Relaxed crystal structures

SrCoO2 (P3121), relaxed in r2SCAN+U:
{"group": "P3_121", "cell": {"a": 5.681, "c": 6.536}, "sites": [["Sr", "3b", 0.3501, 0, "5/6"], ["Co", "3a", 0.4032, 0, "1/3"], ["O", "6c", 0.4125, 0.316, 0.2192]]}

SrCoO2 (Cmcm), relaxed in r2SCAN+U:
{"group": "Cmcm", "cell": {"a": 3.358, "b": 11.455, "c": 5.72}, "sites": [["Sr", "4c", 0, 0.3779, 0.25], ["Co", "4c", 0, 0.1174, 0.25], ["O", "4a", 0, 0, 0], ["O", "4c", 0, 0.7095, 0.25]]}

Sr3Co2O5 (C2/m), relaxed in r2SCAN+U:
{"group": "C2/m", "cell": {"a": 11.405, "b": 3.392, "c": 8.548, "beta": 109.62}, "sites": [["Sr", "4i", 0.6615, 0, 0.1929], ["Sr", "2d", 0, 0.5, 0.5], ["Co", "4i", 0.9221, 0, 0.172], ["O", "2a", 0, 0, 0], ["O", "4i", 0.0832, 0, 0.3553], ["O", "4i", 0.3323, 0, 0.1901]]}

SrCo2O3 (Cmcm), relaxed in r2SCAN+U:
{"group": "Cmcm", "cell": {"a": 3.417, "b": 11.154, "c": 7.903}, "sites": [["Sr", "4c", 0, 0.745, 0.25], ["Co", "4a", 0, 0, 0], ["Co", "4c", 0, 0.4822, 0.25], ["O", "8f", 0, 0.3767, 0.0564], ["O", "4c", 0, 0.0725, 0.25]]}

CoO (P63/mmc), relaxed in r2SCAN+U:
{"group": "P6_3/mmc", "cell": {"a": 2.986, "c": 10.059}, "sites": [["Co", "4f", "1/3", "2/3", 0.1225], ["O", "2a", 0, 0, 0], ["O", "2d", "1/3", "2/3", 0.75]]}
